Relaxed structures from a DFT study of an adatom of S on free-standing monolayer 1T-PtS2

They can include metastable forms and reference structures, such as a clean host or a free molecule. Learned potentials proposed many of the starting structures, and made any amorphous part.

A slab (Pt64S129, charge -1, net moment 1 μB), relaxed in r2SCAN+rVV10:
193
Lattice="28.1884 0 0 -14.0942 24.4119 0 0 0 18" pbc="T T F"
S 1.817 1.049 6.781
S 5.296 1.023 6.805
S 8.813 1.021 6.807
S 12.332 1.019 6.811
S 15.852 1.021 6.807
S 19.369 1.023 6.805
S 22.847 1.05 6.779
S 26.426 1.012 6.846
S -0.001 4.067 6.821
S 3.534 4.075 6.805
S 7.053 4.072 6.807
S 10.573 4.071 6.812
S 14.091 4.071 6.811
S 17.612 4.072 6.808
S 21.13 4.075 6.804
S 24.666 4.067 6.821
S -1.762 7.119 6.811
S 1.764 7.12 6.813
S 5.291 7.121 6.807
S 8.812 7.121 6.812
S 12.332 7.12 6.813
S 15.853 7.122 6.811
S 19.374 7.121 6.807
S 22.901 7.121 6.811
S -3.524 10.171 6.804
S 0.001 10.171 6.804
S 3.526 10.17 6.808
S 7.049 10.17 6.811
S 10.571 10.168 6.812
S 14.094 10.168 6.812
S 17.616 10.171 6.811
S 21.139 10.171 6.808
S -5.286 13.223 6.802
S -1.762 13.224 6.8
S 1.762 13.223 6.802
S 5.287 13.222 6.808
S 8.811 13.218 6.807
S 12.332 13.216 6.81
S 15.854 13.218 6.807
S 19.378 13.222 6.808
S -7.048 16.275 6.804
S -3.523 16.274 6.8
S 0 16.274 6.8
S 3.525 16.275 6.804
S 7.048 16.272 6.81
S 10.571 16.262 6.805
S 14.094 16.262 6.805
S 17.617 16.272 6.811
S -8.81 19.327 6.811
S -5.286 19.327 6.804
S -1.762 19.326 6.802
S 1.762 19.327 6.804
S 5.286 19.327 6.811
S 8.81 19.328 6.821
S 12.332 19.262 6.78
S 15.855 19.328 6.821
S -10.573 22.377 6.821
S -7.046 22.379 6.811
S -3.524 22.38 6.808
S 0 22.38 6.808
S 3.522 22.38 6.811
S 7.049 22.377 6.821
S 10.575 22.381 6.847
S 14.09 22.38 6.846
Pt -3.524 12.206 8.048
Pt 0.001 12.206 8.048
Pt -5.285 15.257 8.049
Pt -1.762 15.257 8.047
Pt 1.762 15.257 8.048
Pt -3.523 18.309 8.049
Pt 0 18.309 8.048
Pt 0.032 0.019 8.077
Pt 3.531 0.004 8.056
Pt 7.053 0.001 8.057
Pt 10.569 0 8.056
Pt 14.096 0 8.056
Pt 17.612 0.001 8.056
Pt 21.133 0.004 8.055
Pt 24.631 0.02 8.077
Pt -1.762 3.053 8.077
Pt 1.769 3.056 8.056
Pt 5.29 3.054 8.054
Pt 8.812 3.052 8.057
Pt 12.332 3.052 8.059
Pt 15.853 3.052 8.056
Pt 19.374 3.054 8.053
Pt 22.895 3.056 8.055
Pt -3.524 6.104 8.059
Pt 0.001 6.104 8.059
Pt 3.527 6.108 8.057
Pt 7.049 6.105 8.057
Pt 10.571 6.103 8.059
Pt 14.094 6.103 8.059
Pt 17.616 6.105 8.056
Pt 21.138 6.108 8.056
Pt -5.285 9.156 8.054
Pt -1.762 9.155 8.052
Pt 1.762 9.155 8.054
Pt 5.285 9.153 8.056
Pt 8.809 9.154 8.059
Pt 12.332 9.154 8.059
Pt 15.856 9.154 8.059
Pt 19.38 9.153 8.056
Pt -7.046 12.207 8.052
Pt 3.523 12.207 8.052
Pt 7.048 12.207 8.056
Pt 10.57 12.203 8.057
Pt 14.095 12.203 8.057
Pt 17.617 12.207 8.056
Pt -8.808 15.257 8.054
Pt 5.284 15.257 8.054
Pt 8.807 15.252 8.057
Pt 12.332 15.252 8.054
Pt 15.858 15.252 8.057
Pt -10.57 18.308 8.059
Pt -7.047 18.309 8.053
Pt 3.523 18.309 8.052
Pt 7.047 18.308 8.06
Pt 10.57 18.3 8.056
Pt 14.095 18.3 8.056
Pt 12.333 21.322 8.077
Pt -12.331 21.36 8.077
Pt -8.808 21.361 8.059
Pt -5.284 21.36 8.054
Pt -1.762 21.359 8.052
Pt 1.761 21.36 8.054
Pt 5.284 21.361 8.059
Pt 8.807 21.36 8.078
S 0.019 2.05 9.316
S 3.532 2.039 9.299
S 7.052 2.034 9.301
S 10.572 2.032 9.305
S 14.093 2.032 9.304
S 17.613 2.034 9.301
S 21.132 2.039 9.298
S 24.645 2.05 9.315
S -1.762 5.097 9.311
S 1.765 5.092 9.307
S 5.288 5.09 9.3
S 8.81 5.086 9.305
S 12.333 5.085 9.307
S 15.855 5.086 9.305
S 19.377 5.09 9.301
S 22.9 5.092 9.306
S -3.523 8.142 9.301
S -0.001 8.143 9.302
S 3.522 8.145 9.306
S 7.046 8.139 9.305
S 10.571 8.137 9.307
S 14.095 8.137 9.307
S 17.619 8.139 9.304
S 21.143 8.145 9.306
S -5.284 11.191 9.298
S -1.762 11.192 9.296
S 1.761 11.191 9.298
S 5.282 11.191 9.302
S 8.807 11.189 9.305
S 12.333 11.188 9.305
S 15.858 11.189 9.305
S 19.383 11.191 9.302
S -7.044 14.24 9.299
S -3.522 14.241 9.294
S -0.001 14.241 9.294
S 3.521 14.24 9.298
S 7.04 14.238 9.306
S 10.568 14.237 9.303
S 14.097 14.237 9.301
S 17.625 14.238 9.306
S -8.804 17.289 9.301
S -5.282 17.29 9.296
S -1.762 17.291 9.294
S 1.759 17.29 9.296
S 5.281 17.289 9.3
S 8.805 17.286 9.307
S 12.333 17.282 9.299
S 15.86 17.286 9.306
S -10.561 20.338 9.311
S -7.043 20.34 9.301
S -3.522 20.341 9.299
S -0.001 20.341 9.298
S 3.519 20.34 9.301
S 7.038 20.338 9.311
S 10.567 20.319 9.316
S 14.098 20.319 9.316
S -12.31 23.404 9.316
S -8.802 23.394 9.306
S -5.28 23.389 9.306
S -1.762 23.391 9.302
S 1.756 23.389 9.306
S 5.279 23.394 9.306
S 8.786 23.404 9.315
S 12.332 23.395 9.292
S 12.338 23.394 11.221

A slab (Pt25S51, charge -2), relaxed in rev-vdW-DF2:
76
Lattice="17.756 0 0 -8.878 15.3771 0 0 0 18" pbc="T T F"
S 12.06 1.239 6.588
S 8.824 1.04 6.834
S 10.614 4.14 6.835
S 5.334 1.047 6.885
S 0.019 4.077 6.941
S 3.54 4.099 6.934
S 7.068 4.12 6.881
S 14.227 4.081 6.873
S -1.755 7.164 6.888
S 1.789 7.169 6.921
S 5.323 7.187 6.934
S 8.863 7.159 6.886
S 12.425 7.178 6.892
S -3.542 10.246 6.9
S 0.021 10.24 6.888
S 3.582 10.247 6.941
S -1.779 13.33 6.892
S 1.804 13.317 6.873
S 16.034 0.935 7.043
S 1.786 1.015 6.973
S 7.117 10.247 6.973
S 10.655 10.266 6.972
S -5.339 13.318 6.972
S 5.432 13.326 7.043
S 8.893 13.318 7.106
Pt 7.099 0.001 8.134
Pt 10.628 0.023 8.055
Pt 14.181 0.014 8.117
Pt 8.862 3.085 8.089
Pt 12.396 3.086 8.055
Pt 14.212 6.136 8.119
Pt 10.651 6.154 8.134
Pt -1.76 9.217 8.134
Pt 0.017 12.303 8.118
Pt 15.978 3.049 8.169
Pt 1.777 3.065 8.204
Pt 5.325 3.078 8.157
Pt 0.005 6.141 8.158
Pt 3.551 6.151 8.178
Pt 7.099 6.152 8.157
Pt -5.308 9.215 8.163
Pt 1.787 9.227 8.158
Pt 5.337 9.23 8.205
Pt 8.895 9.203 8.181
Pt -3.532 12.291 8.163
Pt 3.573 12.317 8.169
Pt -5.298 15.374 8.181
Pt -7.071 12.284 8.277
Pt 7.146 12.283 8.337
Pt -8.84 15.348 8.337
S 14.13 2.029 9.303
S 10.638 2.059 9.296
S 3.532 14.427 9.303
S 3.576 2.044 9.429
S 7.115 2.048 9.368
S -1.788 5.127 9.384
S 1.772 5.132 9.427
S 5.329 5.124 9.417
S 8.886 5.116 9.368
S 12.444 5.114 9.367
S -3.528 8.18 9.379
S 0.002 8.2 9.392
S 3.544 8.201 9.427
S 7.12 8.183 9.429
S 10.683 8.194 9.423
S -5.262 11.239 9.448
S -1.746 11.267 9.379
S 1.768 11.286 9.384
S -3.53 14.33 9.423
S 0.017 14.345 9.367
S -0.004 2.076 9.476
S 8.931 11.203 9.53
S 5.303 11.267 9.477
S -7.012 14.343 9.529
S 7.386 14.188 9.868
S 8.509 13.54 11.412

A slab (Pt64S129, charge -2), relaxed in r2SCAN+rVV10:
193
Lattice="28.1884 0 0 -14.0942 24.4119 0 0 0 18" pbc="T T F"
S 22.558 1.216 6.629
S 19.32 1.039 6.839
S 21.093 4.11 6.839
S 5.32 1.041 6.907
S 8.816 1.03 6.908
S 12.325 1.029 6.897
S 15.829 1.03 6.88
S 0.018 4.042 6.944
S 3.528 4.059 6.945
S 7.052 4.079 6.932
S 10.565 4.08 6.922
S 14.071 4.083 6.902
S 17.576 4.093 6.87
S 24.679 4.051 6.88
S -1.747 7.105 6.881
S 1.774 7.106 6.916
S 5.291 7.115 6.934
S 8.806 7.125 6.938
S 12.318 7.129 6.926
S 15.832 7.133 6.902
S 19.355 7.137 6.88
S 22.892 7.119 6.872
S -3.518 10.162 6.859
S 0.014 10.16 6.877
S 3.535 10.162 6.907
S 7.052 10.169 6.932
S 10.565 10.172 6.938
S 14.081 10.17 6.922
S 17.604 10.172 6.897
S 21.134 10.169 6.876
S -5.284 13.217 6.86
S -1.75 13.215 6.854
S 1.777 13.215 6.875
S 5.299 13.217 6.907
S 8.816 13.221 6.934
S 12.327 13.214 6.932
S 15.849 13.211 6.908
S 19.374 13.218 6.885
S 14.091 16.233 6.907
S -7.046 16.272 6.878
S -3.517 16.271 6.855
S 0.013 16.268 6.854
S 3.541 16.269 6.877
S 7.066 16.272 6.916
S 10.581 16.276 6.945
S 17.616 16.271 6.91
S -8.805 19.324 6.919
S -5.282 19.326 6.878
S -1.756 19.328 6.86
S 1.773 19.326 6.859
S 5.305 19.321 6.881
S 8.841 19.324 6.944
S -7.045 22.381 6.91
S -3.522 22.385 6.885
S -0.001 22.386 6.876
S 3.519 22.388 6.872
S 7.07 22.375 6.88
S 26.468 0.932 7.043
S 1.788 1.01 6.969
S 12.352 19.306 6.97
S 15.864 19.334 6.975
S -10.573 22.367 6.975
S 10.665 22.384 7.043
S 14.113 22.367 7.092
Pt 10.574 -0.002 8.146
Pt 14.091 -0.001 8.135
Pt 17.598 0.006 8.12
Pt 21.107 0.027 8.07
Pt 24.616 0.028 8.11
Pt 15.841 3.058 8.132
Pt 19.354 3.066 8.091
Pt 22.862 3.068 8.069
Pt 17.605 6.112 8.132
Pt 21.126 6.117 8.12
Pt 24.661 6.092 8.114
Pt -1.76 9.145 8.116
Pt 1.762 9.148 8.145
Pt -5.283 9.152 8.113
Pt 19.379 9.157 8.135
Pt -7.041 12.203 8.119
Pt -3.517 12.2 8.102
Pt 0.005 12.2 8.113
Pt 3.527 12.204 8.142
Pt 17.621 12.204 8.146
Pt -8.799 15.251 8.137
Pt -5.275 15.251 8.109
Pt -1.753 15.252 8.099
Pt 1.769 15.256 8.113
Pt 5.291 15.26 8.145
Pt -7.032 18.3 8.138
Pt -3.513 18.303 8.109
Pt 0.008 18.306 8.102
Pt 3.532 18.312 8.116
Pt -5.274 21.355 8.137
Pt -1.756 21.357 8.119
Pt 1.765 21.36 8.114
Pt 5.293 21.369 8.114
Pt 3.558 -0.002 8.183
Pt 7.06 -0.002 8.162
Pt 1.764 3.039 8.207
Pt 26.418 3.026 8.173
Pt 5.293 3.051 8.182
Pt 8.812 3.052 8.17
Pt 12.328 3.053 8.158
Pt -0.002 6.09 8.156
Pt 3.522 6.097 8.18
Pt 7.047 6.103 8.186
Pt 10.567 6.105 8.179
Pt 14.086 6.108 8.16
Pt 5.285 9.152 8.173
Pt 8.806 9.156 8.187
Pt 12.329 9.156 8.18
Pt 15.852 9.157 8.158
Pt 7.049 12.208 8.173
Pt 10.57 12.206 8.186
Pt 14.095 12.203 8.17
Pt 15.864 15.247 8.162
Pt 8.814 15.262 8.18
Pt 12.337 15.251 8.182
Pt -10.553 18.297 8.18
Pt 7.057 18.317 8.156
Pt 10.582 18.314 8.207
Pt 14.114 18.28 8.183
Pt -8.79 21.351 8.18
Pt 8.827 21.38 8.173
Pt -12.302 21.343 8.272
Pt 12.374 21.343 8.321
Pt -14.058 24.385 8.321
S 24.584 2.024 9.315
S 21.109 2.053 9.31
S -3.51 14.235 9.348
S -1.751 17.283 9.348
S 8.777 23.47 9.315
S 3.549 2.028 9.436
S 7.061 2.026 9.417
S 10.576 2.023 9.407
S 14.092 2.027 9.391
S 17.607 2.037 9.358
S -1.783 5.096 9.384
S 1.755 5.095 9.428
S 5.285 5.087 9.434
S 8.81 5.082 9.429
S 12.333 5.083 9.416
S 15.853 5.087 9.39
S 19.372 5.094 9.358
S 22.899 5.093 9.362
S -3.525 8.138 9.356
S -0.009 8.143 9.383
S 3.515 8.144 9.414
S 7.041 8.141 9.432
S 10.569 8.138 9.433
S 14.097 8.139 9.416
S 17.623 8.143 9.391
S 21.15 8.167 9.386
S -5.273 11.191 9.357
S -1.761 11.189 9.354
S 1.755 11.193 9.379
S 5.276 11.194 9.41
S 8.802 11.192 9.432
S 12.336 11.189 9.429
S 15.868 11.19 9.407
S 19.395 11.195 9.383
S -7.026 14.234 9.367
S 0.002 14.239 9.353
S 3.517 14.244 9.379
S 7.037 14.244 9.414
S 10.569 14.24 9.434
S 14.109 14.232 9.417
S 17.641 14.233 9.397
S -8.775 17.271 9.397
S -5.261 17.278 9.364
S 1.762 17.291 9.354
S 5.276 17.297 9.383
S 8.797 17.293 9.428
S 12.35 17.272 9.436
S 15.883 17.263 9.422
S -7.012 20.324 9.397
S -3.508 20.328 9.367
S 0.004 20.331 9.357
S 3.522 20.345 9.357
S 7.028 20.356 9.384
S -8.771 23.386 9.422
S -5.267 23.379 9.397
S -1.76 23.378 9.383
S 1.74 23.372 9.386
S 5.277 23.395 9.362
S -0.004 2.058 9.471
S -10.509 20.307 9.458
S 10.548 20.336 9.471
S 14.147 20.262 9.517
S -12.236 23.39 9.517
S 12.615 23.232 9.831
S 13.694 22.609 11.371
